Relaxed structures: amorphous SiO2/HfO2 with an oxide layer of 75% Al and 25% Ra

Each slab has the added oxide between SiO2 below and HfO2 above. Learned potentials melted, quenched and relaxed it. DFT then relaxed only its middle, for up to 12 steps.

A slab (Al6Hf24O107Ra2Si24), relaxed in r2SCAN:
163
Lattice="10.5 0 0 0 10.5 0 0 0 29" pbc="T T F"
O 8.869 8.301 5.277
O 10.175 5.834 5.399
O 0.759 0.532 5.535
O 6.502 7.397 5.524
O 6.655 10.052 5.527
O 0.396 3.266 5.58
O 6.299 2.237 5.664
O 8.28 4 5.679
O 0.887 8.255 5.839
Si 7.415 8.677 5.922
Si 10.03 7.358 5.965
Si 9.808 4.388 6.073
O 5.803 4.938 6.076
Si 6.811 3.659 6.27
Si 0.844 1.93 6.385
Si 6.358 0.833 6.508
Si 0.954 9.727 6.52
Si 6.037 6.415 6.72
O 2.39 1.992 6.948
O 4.859 0.7 7.224
O 2.43 9.941 7.188
O 7.738 0.859 7.407
O 4.779 7.23 7.362
O 9.678 7.114 7.528
O 10.159 9.803 7.542
O 10.222 1.77 7.585
O 7.6 8.695 7.564
Si 3.263 0.778 7.659
O 9.866 4.404 7.688
O 6.827 3.411 7.867
O 7.197 6.24 7.878
Si 9.21 0.554 8.054
Si 8.287 7.394 8.297
O 2.878 5.903 8.429
O 4.265 3.652 8.686
Si 3.914 7.117 8.705
Si 0.048 3.607 8.858
O 1.621 3.615 8.854
Si 5.766 3.039 9.047
Si 2.976 4.472 9.182
O 3.098 8.421 9.176
O 3.063 1.029 9.262
O 5.855 1.416 9.283
O 9.183 0.552 9.641
O 8.589 7.431 9.832
O 4.753 6.619 10.033
O 9.879 3.871 10.236
O 0.658 8.29 10.215
O 6.134 3.29 10.618
Si 2.212 8.533 10.557
O 3.014 4.806 10.761
Si 3.064 0.941 10.911
Si 6.023 1.605 10.924
Si 9.762 7.79 10.92
O 2.499 9.959 11.242
Si 3.8 6.154 11.299
Al 8.881 0.211 11.409
O 4.555 1.172 11.505
O 10.166 6.311 11.539
O 2.74 7.355 11.549
O 7.223 0.839 11.587
O 2.092 2.02 11.654
Si 9.886 4.72 11.682
O 9.135 8.97 11.767
O 8.344 4.578 12.1
O 0.571 4.015 12.548
O 9.894 0.968 12.57
O 4.557 5.803 12.64
Si 1.788 2.966 12.961
O 5.921 3.651 13.141
O 3.187 3.652 13.396
Si 7.495 4.025 13.37
Si 4.59 4.487 13.627
O 8.353 2.774 13.928
Al 9.81 1.759 14.057
O 1.158 2.221 14.333
O 7.622 4.982 14.634
O 4.707 5.016 15.106
O 9.289 1.548 15.747
O 3.707 0.755 15.861
O 6.068 2.519 16.121
Hf 8.179 3.456 16.068
Ra 7.942 7.118 16.07
O 6.773 10.228 16.14
Al 8.47 0.151 16.405
Al 5.437 0.92 16.399
Hf 2.154 1.863 16.389
O 9.815 4.416 16.425
O 9.661 9.405 16.364
Al 5.153 4.122 16.553
O 3.543 3.253 16.818
Ra 3.284 8.693 16.885
O 6.774 4.659 17.075
O 1.459 0.483 17.774
O 5.573 7.915 17.891
O 1.345 2.968 18.003
O 4.613 5.279 18.036
O 1.135 8.114 18.01
O 5.178 0.413 18.113
O 8.355 0.42 18.179
O 8.457 3.12 18.204
O 1.402 5.556 18.265
O 8.4 8.398 18.362
Hf 10.255 9.415 18.356
Hf 10.205 4.341 18.493
O 8.555 5.655 18.452
Hf 2.953 4.335 18.568
Hf 6.673 9.423 18.662
Al 7.143 4.366 18.795
O 3.312 7.879 19.532
O 6.482 2.817 19.582
Hf 4.98 6.796 19.62
Hf 1.468 1.509 19.684
Hf 8.447 1.706 19.73
O 3.295 2.736 19.706
Hf 1.473 7.004 19.744
Hf 4.892 1.489 19.835
O 10.229 2.78 19.924
Hf 8.508 7.014 19.894
O 10.27 0.267 20.044
O 6.683 5.457 20.149
O 10.232 8.111 20.062
O 3.152 0.325 20.234
O 6.714 0.291 20.248
O 6.623 8.056 20.166
O 3.19 5.464 20.253
O 10.259 5.535 20.256
O 1.448 1.41 21.872
O 4.952 1.405 21.871
O 8.456 1.409 21.876
O 1.452 6.661 21.884
O 4.954 6.656 21.881
O 8.459 6.658 21.88
O 1.455 4.133 22.08
O 4.951 4.129 22.07
O 8.457 4.132 22.075
O 1.456 9.38 22.072
O 4.957 9.378 22.066
O 8.46 9.381 22.07
Hf 10.207 0 22.358
Hf 3.205 5.247 22.367
Hf 6.704 5.246 22.361
Hf 10.206 5.249 22.368
Hf 3.206 10.495 22.352
Hf 6.708 10.496 22.355
Hf 1.453 2.658 23.462
Hf 4.952 2.658 23.457
Hf 8.454 2.66 23.462
Hf 1.457 7.914 23.467
Hf 4.958 7.912 23.462
Hf 8.459 7.912 23.462
O 3.202 1.365 23.823
O 6.703 1.365 23.828
O 10.204 1.367 23.833
O 3.206 6.619 23.838
O 6.709 6.616 23.833
O 10.206 6.62 23.842
O 3.206 3.806 23.895
O 6.701 3.807 23.885
O 10.203 3.809 23.894
O 3.209 9.061 23.885
O 6.707 9.058 23.883
O 10.207 9.063 23.89

A slab (Al6Hf24O107Ra2Si24), relaxed in r2SCAN:
163
Lattice="10.5 0 0 0 10.5 0 0 0 29" pbc="T T F"
O 4.819 0.511 5.46
O 2.461 5.691 5.623
O 5.513 8.206 5.612
O 1.726 8.403 5.727
O 7.354 10.024 5.728
O 10.147 10.12 5.7
O 2.208 0.648 5.788
O 3.628 3.132 5.814
O 5.112 5.533 5.8
O 7.657 6.452 5.765
O 10.402 6.494 5.994
Si 3.611 1.467 6.136
Si 5.764 9.775 6.055
Si 3.704 4.766 6.226
Si 6.106 6.777 6.204
Si 1.202 9.896 6.206
Si 1.471 6.856 6.261
Si 8.765 9.824 6.544
Si 8.962 6.721 6.736
O 8.879 8.307 7.141
O 8.666 0.412 7.734
O 3.866 1.414 7.737
O 5.441 9.821 7.662
O 3.632 4.993 7.847
O 6.324 6.992 7.809
O 1.096 9.805 7.811
O 8.414 3.063 7.882
O 1.766 6.825 7.87
O 8.94 5.704 8.015
Si 7.987 1.631 8.531
Si 5.03 0.634 8.554
O 6.371 1.542 8.604
Si 3.048 6.274 8.692
Si 8.961 4.293 8.812
O 4.09 7.516 8.89
O 0.04 3.918 9.172
Si 5.625 7.037 9.245
Si 0.757 9.734 9.383
O 5.571 5.488 9.777
O 0.547 0.76 9.903
O 4.723 0.062 10.031
O 8.498 1.55 10.041
O 2.391 5.787 10.015
O 9.895 9.024 10.037
O 1.925 8.928 10.174
O 2.133 3.044 10.257
O 8.246 4.284 10.279
O 6.429 7.863 10.391
Si 0.736 3.736 10.627
O 4.608 3.114 10.687
Si 9.858 1.353 10.854
Si 5.131 4.599 11.042
Si 3.202 2.629 11.373
O 10.357 2.709 11.51
Si 4.351 0.018 11.626
Si 2.404 5.725 11.606
Si 9.705 9.294 11.643
O 3.134 1.082 11.71
O 1.001 4.905 11.739
Si 7.922 4.658 11.848
O 8.11 6.26 11.799
Si 7.159 7.555 11.829
Si 2.082 8.61 11.774
O 4.002 5.442 11.863
O 9.499 0.345 12.045
O 6.332 4.369 12.086
O 3.546 9.187 12.111
O 8.328 8.656 12.181
O 2.153 7.106 12.33
O 0.613 9 12.431
O 5.561 0.316 12.623
O 2.946 3.397 12.753
O 8.629 4.036 13.141
O 6.14 7.517 13.051
Al 3.978 3.765 14.057
Al 5.949 1.022 14.194
O 7.675 1.369 14.394
Al 5.11 7.059 14.411
O 4.787 2.299 14.546
O 4.327 5.451 14.536
O 3.789 8.073 14.846
Hf 8.4 3.098 14.912
Ra 8.04 8.836 15.043
O 2.953 3.668 15.539
O 5.739 10.356 15.533
O 3.069 0.369 15.627
Al 4.131 9.488 15.734
O 6.897 3.817 15.824
O 6.224 7.215 15.764
Al 3.533 2.008 16.013
O 10.062 2.956 16.105
Al 3.468 5.268 16.099
Ra 0.6 0.202 16.423
O 9.774 8.471 17.219
O 4.747 2.017 17.329
O 4.723 5.359 17.315
O 2.154 5.578 17.277
O 2.135 2.199 17.401
O 4.648 9.051 17.413
O 10.113 5.529 17.548
O 2.019 8.71 17.491
O 7.317 1.865 17.589
Hf 0.724 3.795 17.567
O 7.201 9.026 17.612
Hf 6.177 3.715 17.742
Hf 5.994 0.232 17.815
O 7.244 5.517 17.756
Hf 6.038 7.224 17.777
Hf 0.702 7.234 17.949
O 9.694 0.26 18.769
O 9.83 3.446 18.929
Hf 3.27 9.025 19.022
Hf 8.701 8.964 19.011
Hf 8.595 1.848 19.145
Hf 3.321 1.953 19.071
Hf 3.442 5.423 19.107
Hf 8.695 5.481 19.096
O 4.515 7.188 19.147
O 4.566 0.282 19.209
O 4.566 3.709 19.224
O 1.969 3.829 19.431
O 2.1 0.24 19.525
O 7.332 3.693 19.509
O 2.018 7.141 19.547
O 7.326 7.248 19.502
O 9.848 7.252 19.458
O 7.24 0.19 19.558
O 3.183 1.962 21.175
O 8.436 1.963 21.193
O 3.179 5.461 21.174
O 8.431 5.466 21.192
O 3.184 8.975 21.176
O 8.44 8.972 21.193
O 0.653 1.962 21.379
O 5.91 1.965 21.385
O 0.651 5.461 21.376
O 5.905 5.466 21.379
O 0.656 8.964 21.381
O 5.911 8.967 21.384
Hf 1.771 0.214 21.661
Hf 7.025 0.216 21.678
Hf 1.767 3.712 21.659
Hf 7.021 3.715 21.675
Hf 1.766 7.213 21.657
Hf 7.02 7.215 21.676
Hf 4.43 1.964 22.766
Hf 9.688 1.96 22.776
Hf 4.429 5.464 22.763
Hf 9.685 5.46 22.775
Hf 4.433 8.967 22.764
Hf 9.69 8.963 22.776
O 3.139 0.219 23.137
O 3.136 3.716 23.132
O 8.389 3.714 23.149
O 3.136 7.216 23.127
O 8.39 7.215 23.149
O 0.337 0.211 23.196
O 5.58 0.214 23.198
O 8.394 0.215 23.154
O 0.333 3.711 23.194
O 5.576 3.717 23.193
O 0.333 7.209 23.191
O 5.575 7.215 23.195

A slab (Al6Hf24O107Ra2Si24), relaxed in r2SCAN:
163
Lattice="10.5 0 0 0 10.5 0 0 0 29" pbc="T T F"
O 3.032 5.545 5.317
O 3.666 2.724 5.394
O 1.016 7.548 5.351
O 10.329 9.98 5.542
O 8.821 7.913 5.618
O 6.169 8.656 5.742
O 4.324 0.111 5.778
O 1.853 0.997 5.925
O 9.912 2.078 6.038
O 6.963 6.157 5.982
Si 2.386 6.914 5.999
O 3.54 8.05 5.979
Si 10.304 8.427 6.02
Si 3.625 4.202 6.083
Si 3.38 1.358 6.245
Si 7.364 7.682 6.285
Si 4.714 9.126 6.323
Si 0.332 0.782 6.361
O 7.902 3.769 6.47
O 5.187 4.408 6.451
O 10.488 4.592 6.762
Si 6.7 4.818 6.828
Si 9.413 3.357 6.906
O 2.556 3.998 7.307
O 1.871 6.428 7.482
Si 1.29 4.928 7.718
O 10.494 8.426 7.65
O 3.558 1.579 7.852
O 7.48 7.823 7.885
O 4.841 9.188 7.924
O 0.295 0.471 7.964
O 6.757 5.049 8.439
O 9.469 2.91 8.466
Si 10.331 9.633 8.74
O 4.723 3.605 9.066
O 8.768 9.756 9.134
O 0.934 4.571 9.226
Si 4.143 2.077 9.258
Si 7.72 8.53 9.323
Si 5.025 9.791 9.426
O 5.244 0.908 9.55
Si 10.285 3.542 9.738
Si 5.816 4.62 9.664
O 6.377 9.11 9.971
O 0.727 9.321 10.01
O 5.101 5.932 10.291
O 3.01 1.971 10.413
O 3.793 9.343 10.372
O 8.335 7.556 10.475
O 0.496 2.44 10.677
O 9.365 4.46 10.673
O 6.625 3.898 10.863
Si 1.787 1.87 11.466
Si 0.76 9.428 11.615
Si 4.573 6.053 11.818
Si 3.535 8.965 11.943
O 1.221 0.435 11.997
Si 8.774 7.739 12.027
O 3.438 5.005 12.126
O 1.968 8.49 12.126
Si 9.646 4.805 12.233
O 4.37 7.59 12.211
O 9.816 8.986 12.221
Si 6.772 4.033 12.462
O 9.603 6.42 12.451
O 6.038 5.639 12.723
O 0.551 4.344 12.789
O 2.42 2.442 12.916
O 8.307 4.175 12.931
O 3.85 10.228 12.867
O 7.495 7.839 13.031
O 5.964 2.969 13.266
Al 2.246 4.368 13.266
Al 3.184 0.965 13.902
Si 6.65 6.756 13.936
O 2.345 5.392 14.645
O 5.393 7.371 14.702
Al 5.442 3.067 14.946
O 7.643 5.965 14.886
O 4.32 1.691 15.06
O 4.739 4.61 15.177
O 2.291 0.295 15.251
Ra 0.179 6.698 15.326
Hf 3.911 6.319 15.676
O 6.83 3.192 16.001
Al 7.896 4.621 16.027
Al 0.743 0.094 16.093
O 10.33 1.555 16.085
O 9.596 4.371 16.124
O 2.509 7.75 16.102
O 10.161 9.198 16.068
Al 3.534 1.005 16.592
Ra 6.574 8.664 17.175
O 2.129 1.89 17.38
Hf 10.337 2.985 17.353
O 4.476 7.072 17.519
O 4.128 10.066 17.519
O 7.381 5.16 17.608
O 4.721 2.013 17.694
O 1.318 10.014 17.776
O 1.422 4.427 17.896
O 4.68 4.538 18.013
Hf 2.826 8.395 18.004
O 8.427 10.355 17.977
O 8.417 2.737 18.147
Hf 6.423 3.314 18.142
Hf 9.934 8.963 18.084
O 8.769 7.402 18.182
O 0.911 7.456 18.316
Hf 3.124 3.327 18.415
O 10.435 1.97 19.243
Hf 4.837 0.557 19.437
Hf 8.46 1.1 19.441
Hf 1.284 5.819 19.428
Hf 8.036 5.957 19.366
Hf 4.784 6.054 19.414
Hf 1.472 0.711 19.478
O 6.504 1.846 19.54
O 6.414 7.125 19.503
O 3.029 7.093 19.569
O 3.095 1.911 19.832
O 9.932 5.071 19.807
O 6.491 4.545 19.896
O 3.024 9.799 19.855
O 6.298 9.84 19.857
O 10.135 9.945 19.906
O 2.96 4.631 19.964
O 1.242 0.558 21.549
O 4.749 0.56 21.543
O 1.238 5.806 21.549
O 4.747 5.805 21.545
O 8.244 5.804 21.549
O 8.252 0.554 21.552
O 1.242 3.281 21.737
O 4.745 3.284 21.738
O 8.243 3.277 21.738
O 1.246 8.533 21.74
O 4.75 8.535 21.728
O 8.252 8.53 21.74
Hf 2.993 4.401 22.03
Hf 6.496 4.401 22.032
Hf 9.992 4.4 22.03
Hf 2.999 9.652 22.026
Hf 6.503 9.653 22.027
Hf 9.999 9.653 22.038
Hf 1.245 1.816 23.129
Hf 4.747 1.818 23.127
Hf 8.245 1.816 23.133
Hf 1.243 7.067 23.129
Hf 4.746 7.07 23.122
Hf 8.245 7.065 23.13
O 3.001 0.528 23.494
O 6.497 0.529 23.496
O 10 0.528 23.509
O 2.994 5.781 23.495
O 6.497 5.779 23.501
O 9.993 5.776 23.501
O 2.994 2.969 23.557
O 6.494 2.97 23.562
O 9.993 2.968 23.558
O 3 8.22 23.552
O 6.494 8.22 23.552
O 9.996 8.218 23.565

A slab (Al6Hf24O107Ra2Si24), relaxed in r2SCAN:
163
Lattice="10.5 0 0 0 10.5 0 0 0 29" pbc="T T F"
O 9.397 2.346 5.251
O 0.727 4.237 5.284
O 8.346 4.826 5.258
O 1.41 1.772 5.721
Si 9.644 3.925 5.653
O 10.32 10.194 5.742
O 3.377 3.662 5.928
O 6.551 6.678 5.864
Si 10.37 1.303 6.037
Si 1.814 3.294 6.131
O 2.364 9.515 6.246
Si 7.235 5.285 6.374
O 6.019 4.172 6.519
O 4.699 8.564 6.47
Si 0.819 9.331 6.696
O 4.219 6.012 6.789
Si 4.443 4.417 6.912
Si 5.361 7.169 6.856
O 0.429 7.787 7.025
O 9.6 4.135 7.239
Si 3.451 9.07 7.374
O 9.992 1.498 7.618
O 1.483 3.366 7.729
O 7.773 5.666 7.884
O 2.749 7.837 8.211
O 0.869 9.965 8.197
O 4.112 3.984 8.437
Si 0.24 4.218 8.358
Si 1.226 7.245 8.373
O 5.928 7.349 8.384
O 4.053 10.207 8.377
O 0.948 5.666 8.47
Si 10.428 0.563 8.872
Si 6.949 6.313 9.12
O 6.323 0.422 9.479
O 9.044 0.063 9.599
O 0.667 7.839 9.748
O 10.158 3.805 9.787
O 6.086 5.109 9.75
Si 4.813 10.393 9.809
O 0.826 1.356 9.939
Si 4.575 4.623 9.853
O 7.978 2.339 10.139
Si 7.698 0.734 10.282
O 7.858 6.879 10.322
O 3.654 5.865 10.409
O 3.859 0.837 10.692
Si 8.999 3.352 10.808
O 5.031 9.055 10.763
O 4.519 3.519 11.024
Si 0.531 7.572 11.324
Si 0.955 1.941 11.4
O 1.952 3.18 11.5
O 8.238 4.544 11.487
O 10.097 6.291 11.595
Si 8.478 6.154 11.691
O 7.498 0.426 11.84
Si 3.351 6.36 11.934
O 2.003 7.218 11.95
O 10.392 8.9 11.931
O 9.968 2.475 11.95
Si 3.4 3.501 12.181
Al 3.328 0.708 12.309
O 1.479 0.718 12.392
Si 5.03 8.831 12.376
O 4.539 7.266 12.614
O 3.319 4.985 12.852
O 3.713 2.241 13.14
O 7.885 6.631 13.058
O 3.999 9.857 13.112
O 6.418 8.96 13.188
Al 0.368 9.927 13.211
Al 7.686 10.173 13.392
O 9.389 0.37 13.623
Al 9.664 2.15 13.81
O 8.476 3.413 14.069
O 1.013 9.054 14.497
O 0.642 2.356 14.676
Ra 6.383 6.766 14.959
O 7.409 10.222 15.228
Ra 4.18 1.587 15.699
Si 8.338 3.532 15.666
O 8.641 1.92 15.946
Al 0.822 3.256 16.13
O 6.922 4.145 16.177
Al 1.056 9.306 16.152
Si 8.446 0.376 16.29
O 2.5 3.769 16.348
O 9.729 4.227 16.294
O 2.613 10.047 16.5
O 9.856 10.059 16.474
O 0.91 8.267 17.69
O 7.892 0.377 17.874
O 0.622 2.732 17.852
O 4.727 3.071 17.978
O 4.652 5.606 18.032
O 4.716 8.348 18.08
O 4.708 0.372 18.166
O 8.105 3.09 18.217
Hf 3.005 4.352 18.184
O 1.113 5.376 18.221
O 8.107 5.619 18.188
O 8.029 8.393 18.186
Hf 6.412 4.275 18.354
Hf 2.976 9.639 18.413
O 1.088 0.111 18.544
Hf 9.777 4.285 18.49
Hf 9.852 9.464 18.537
Hf 6.316 9.468 18.619
Hf 1.041 1.738 19.644
Hf 4.592 1.771 19.646
O 2.771 2.853 19.568
Hf 1.124 6.853 19.593
Hf 4.585 6.911 19.63
Hf 8.074 1.749 19.698
Hf 8.087 6.933 19.685
O 2.772 8.05 19.697
O 6.325 2.873 19.92
O 9.935 8.02 19.893
O 9.841 2.868 20.023
O 6.317 8.081 20.044
O 6.414 0.33 20.115
O 9.62 0.304 20.072
O 2.989 0.372 20.122
O 2.916 5.571 20.072
O 6.328 5.565 20.061
O 9.831 5.568 20.13
O 1.091 1.48 21.774
O 4.597 1.476 21.771
O 8.098 1.478 21.772
O 1.09 6.731 21.786
O 4.597 6.728 21.783
O 8.098 6.73 21.785
O 1.1 4.205 21.979
O 4.599 4.203 21.975
O 8.101 4.203 21.977
O 4.599 9.449 21.969
O 8.1 9.45 21.972
O 1.098 9.452 21.972
Hf 2.849 0.065 22.255
Hf 6.351 0.064 22.255
Hf 9.848 0.068 22.257
Hf 2.849 5.317 22.269
Hf 6.351 5.316 22.268
Hf 9.849 5.321 22.272
Hf 1.099 2.729 23.361
Hf 4.599 2.727 23.358
Hf 8.1 2.727 23.36
Hf 1.098 7.984 23.367
Hf 4.599 7.983 23.364
Hf 8.099 7.982 23.366
O 2.848 1.435 23.725
O 6.349 1.434 23.727
O 9.847 1.435 23.732
O 2.846 6.688 23.739
O 6.348 6.687 23.74
O 9.846 6.689 23.747
O 2.853 3.875 23.791
O 6.349 3.874 23.79
O 9.851 3.876 23.793
O 2.85 9.13 23.786
O 6.348 9.13 23.787
O 9.849 9.132 23.789

A slab (Al6Hf24O107Ra2Si24), relaxed in r2SCAN:
163
Lattice="10.5 0 0 0 10.5 0 0 0 29" pbc="T T F"
O 9.19 0.723 5.236
O 6.332 1.3 5.215
O 3.861 0.31 5.378
O 1.359 10.039 5.462
O 3.289 8.157 5.642
O 3.444 5.372 5.795
Si 7.74 1.018 5.989
Si 2.856 9.693 6.024
Si 10.483 0.13 6.107
Si 4.929 1.329 6.069
O 4.402 2.863 6.149
Si 3.821 6.833 6.421
O 5.456 6.79 6.438
Si 3.469 4.04 6.744
O 7.414 4.981 6.708
O 1.947 3.514 6.794
O 8.003 7.577 6.804
O 7.447 10.14 6.771
O 9.841 3.925 6.942
O 0.426 1.409 6.977
O 7.867 2.301 6.976
O 9.927 9.384 6.98
Si 6.879 6.454 7.133
Si 0.567 2.962 7.368
Si 8.284 3.799 7.404
Si 8.409 9.022 7.409
O 5.157 0.792 7.602
O 3.045 9.826 7.655
O 3.082 6.84 7.899
O 3.98 4.497 8.249
O 5.314 8.679 8.422
Si 4.472 10.071 8.428
O 6.716 6.516 8.752
O 0.556 2.949 8.986
O 8.104 3.951 8.995
O 8.279 9.181 9.001
Si 3.308 5.747 9.057
Si 5.628 7.45 9.502
O 1.897 5.266 9.67
O 4.378 0.129 9.9
O 4.385 6.524 10.019
Si 1.23 3.858 10.21
Si 7.744 3.475 10.485
Si 7.689 9.133 10.524
O 6.303 2.696 10.687
O 6.393 8.148 10.732
O 1.803 0.016 10.848
O 2.502 3.168 10.952
O 7.101 0.037 11.082
Si 3.411 0.129 11.137
O 8.537 2.223 11.253
O 0.092 4.249 11.29
O 8.011 4.743 11.462
O 8.819 8.563 11.479
Si 7.067 1.55 11.643
O 0.839 8.072 11.783
O 3.417 9.166 11.948
Si 1.739 9.362 12.037
O 3.869 1.298 12.112
Si 9.427 4.796 12.268
Si 3.15 2.773 12.399
Si 9.866 7.905 12.506
O 9.642 6.326 12.671
O 4.405 3.565 13.069
O 6.534 1.595 13.171
O 1.964 2.606 13.443
O 1.488 10.063 13.435
O 9.285 3.971 13.676
O 9.789 8.658 13.9
Al 5.288 2.446 14.09
Ra 5.09 9.349 14.283
O 4.061 1.575 15.017
Al 2.257 2.129 15.076
Hf 0.749 9.361 15.123
Si 9.717 4.1 15.229
O 4.284 6.796 15.281
O 0.668 3.492 15.54
O 1.064 7.376 15.623
O 7.506 0.494 15.834
O 5.993 2.956 15.808
O 9.523 5.582 15.81
O 2.745 9.083 15.777
O 7.102 8.451 15.866
O 1.566 0.752 15.953
Ra 6.653 5.935 16.156
O 8.703 3.298 16.264
Al 7.454 2.09 16.427
O 2.91 3.257 16.448
O 9.651 9.475 16.478
Si 7.976 9.597 16.515
Hf 3.01 7.165 16.582
Al 4.485 2.609 16.801
Al 10.482 6.663 16.828
Al 1.422 3.818 17.11
Hf 2.825 10.298 17.4
O 1.29 5.507 17.525
O 4.377 1.05 17.605
O 4.114 8.655 17.641
O 8.991 7.182 17.855
O 7.749 1.972 18.17
O 0.48 2.871 18.245
O 4.236 6.214 18.151
O 1.013 7.786 18.171
O 7.933 9.697 18.189
O 1.021 10.467 18.378
O 4.642 3.369 18.524
Hf 9.024 3.584 18.635
Hf 9.958 9.076 18.604
O 7.421 4.88 18.728
O 3.31 10.192 19.503
Hf 4.364 5.018 19.621
O 9.849 5.192 19.603
Hf 8.144 6.501 19.61
Hf 4.508 8.555 19.562
Hf 7.636 0.668 19.749
Hf 0.75 1.398 19.721
Hf 4.48 1.395 19.679
Hf 1.152 6.308 19.664
O 5.848 10.203 19.791
O 2.503 4.866 19.912
O 9.608 10.492 19.981
O 6.242 7.38 20.085
O 2.617 2.141 20.19
O 9.472 2.442 20.209
O 2.798 7.571 20.237
O 9.781 7.709 20.226
O 6.263 2.205 20.293
O 0.946 1.048 21.838
O 4.442 1.049 21.84
O 7.945 1.048 21.839
O 0.946 6.299 21.842
O 4.443 6.298 21.843
O 7.942 6.3 21.843
O 0.943 3.57 22.031
O 4.444 3.57 22.035
O 7.944 3.57 22.034
O 0.944 8.819 22.033
O 4.447 8.822 22.032
O 7.943 8.82 22.036
Hf 2.693 2.452 22.323
Hf 6.194 2.453 22.324
Hf 9.694 2.452 22.323
Hf 2.695 7.702 22.326
Hf 6.193 7.701 22.329
Hf 9.694 7.702 22.328
Hf 0.944 5.035 23.421
Hf 4.443 5.036 23.424
Hf 7.944 5.036 23.422
Hf 0.945 10.287 23.419
Hf 4.445 10.287 23.421
Hf 7.945 10.285 23.422
O 2.693 1.076 23.796
O 6.195 1.07 23.791
O 9.694 1.072 23.792
O 2.691 3.885 23.85
O 2.694 6.326 23.799
O 6.191 6.321 23.799
O 9.694 6.323 23.796
O 2.695 9.136 23.849
O 6.195 3.881 23.853
O 9.694 3.883 23.851
O 6.193 9.13 23.858
O 9.695 9.132 23.854

A slab (Al6Hf24O107Ra2Si24), relaxed in r2SCAN:
163
Lattice="10.5 0 0 0 10.5 0 0 0 29" pbc="T T F"
O 3.067 4.83 5.442
O 4.667 7.1 5.51
O 5.625 4.54 5.562
O 2.52 8.545 5.637
O 5.421 1.825 5.822
O 1.335 2.779 5.851
O 0.708 10.421 5.894
Si 4.436 5.567 5.956
O 0.04 7.7 5.971
O 4.965 9.688 5.954
O 9.241 5.176 6.082
Si 4.02 8.399 6.246
O 3.071 0.876 6.343
O 7.597 3.036 6.321
Si 5.995 3.208 6.426
Si 1.106 8.886 6.354
Si 1.522 1.25 6.457
Si 2.011 4.146 6.484
Si 4.64 0.647 6.588
Si 10.241 6.297 6.749
O 1.077 5.396 6.938
Si 8.636 4.002 7.051
O 4.352 5.691 7.576
O 9.753 3.099 7.792
O 2.792 3.655 7.837
O 3.855 8.33 7.876
O 1.115 1.322 8.002
O 5.402 3.393 7.951
O 1.316 8.785 7.981
O 5.012 0.699 8.172
O 7.817 4.798 8.208
O 9.558 6.74 8.169
Si 4.153 4.334 8.435
Si 10.461 2.067 8.81
Si 2.661 8.774 8.898
Si 8.626 5.834 9.137
Si 5.748 0.347 9.605
O 6.351 9.33 9.578
O 2.681 10.196 9.628
O 7.498 6.822 9.747
O 9.469 1.277 9.764
O 0.856 2.99 9.855
O 4.389 4.43 10.033
O 9.418 4.761 10.033
O 2.463 7.657 10.075
O 7.011 1.218 10.162
Si 6.779 8.053 10.541
O 4.645 0.764 10.735
Si 8.39 1.334 10.983
Si 3.13 0.299 11.061
O 0.615 6.162 11.202
O 0.252 8.736 11.178
Si 1.493 2.954 11.303
Si 1.393 7.558 11.301
O 5.415 7.687 11.265
Si 9.972 5.096 11.484
O 2.062 1.456 11.581
O 8.001 8.47 11.555
O 2.634 3.954 11.726
Si 4.218 4.241 11.658
O 8.999 0.208 12.009
O 8.264 2.66 11.958
Si 9.399 9.106 12.051
O 0.275 3.776 12.24
O 3.175 9.679 12.179
O 8.699 5.588 12.273
O 4.973 2.959 12.377
Al 4.146 7.275 12.379
O 4.462 5.554 12.519
O 2.269 7.36 12.666
O 9.818 8.635 13.538
Si 8.072 2.892 13.574
Si 5.195 2.133 13.78
Al 8.451 5.961 13.929
O 4.618 8.169 13.867
Al 3.585 9.655 13.878
O 4.378 0.771 14.047
O 6.852 1.845 13.961
Al 0.265 4.073 14.159
O 7.483 4.339 14.235
O 9.505 2.793 14.332
O 10.171 5.718 14.376
O 7.401 7.135 14.557
Hf 0.85 7.755 14.684
O 2.108 9.345 14.796
O 1.816 3.837 14.865
O 4.904 3.211 14.982
Al 5.75 7.392 15.004
O 5.131 5.744 15.414
Al 6.208 4.335 15.527
Ra 8.251 10.08 15.642
Hf 3.287 4.856 15.842
O 2.081 6.537 15.79
Ra 1.822 1.364 16.129
O 10.19 7.925 16.238
O 5.67 8.367 16.412
O 6.523 3.807 17.137
O 10.295 0.367 17.24
O 3.576 3.484 17.27
O 3.884 0.757 17.528
O 6.781 0.936 17.515
O 0.034 5.719 17.693
O 3.537 5.93 17.684
O 7.113 6.412 17.763
Hf 5.264 2.205 17.867
Hf 1.669 7.081 17.873
Hf 9.033 7.221 17.939
Hf 5.12 7.434 18.067
O 3.156 8.451 18.191
O 8.303 9.047 18.3
O 0.275 8.243 18.777
Hf 10.388 10.22 19.031
O 8.672 3.671 19.072
Hf 7.005 4.788 19.082
O 1.652 3.531 19.183
Hf 3.382 4.544 19.233
O 5.465 8.981 19.218
Hf 3.627 10.168 19.152
Hf 7.045 10.356 19.169
Hf 10.421 4.521 19.307
O 5.251 3.584 19.362
O 1.761 0.424 19.523
O 1.859 6.09 19.645
O 8.774 0.764 19.734
O 5.258 0.994 19.668
O 5.282 6.115 19.666
O 8.838 6.177 19.686
O 0.025 4.925 21.322
O 3.522 4.923 21.323
O 7.022 4.924 21.321
O 0.024 10.175 21.32
O 3.522 10.173 21.321
O 7.024 10.174 21.319
O 0.025 2.202 21.515
O 3.524 2.201 21.515
O 7.023 2.2 21.514
O 3.524 7.449 21.518
O 7.025 7.45 21.514
O 0.024 7.451 21.515
Hf 1.773 1.088 21.805
Hf 5.273 1.087 21.804
Hf 8.774 1.088 21.803
Hf 1.773 6.337 21.807
Hf 5.274 6.337 21.806
Hf 8.774 6.337 21.806
Hf 0.025 3.673 22.904
Hf 3.524 3.672 22.906
Hf 7.024 3.672 22.905
Hf 0.024 8.924 22.905
Hf 3.525 8.923 22.905
Hf 7.025 8.923 22.902
O 1.775 2.526 23.329
O 5.274 2.527 23.329
O 8.773 2.526 23.328
O 1.771 4.968 23.281
O 5.273 4.969 23.281
O 8.774 4.966 23.278
O 1.774 7.776 23.331
O 5.275 7.778 23.328
O 8.774 7.776 23.33
O 1.772 10.218 23.279
O 5.275 10.218 23.278
O 8.772 10.217 23.276
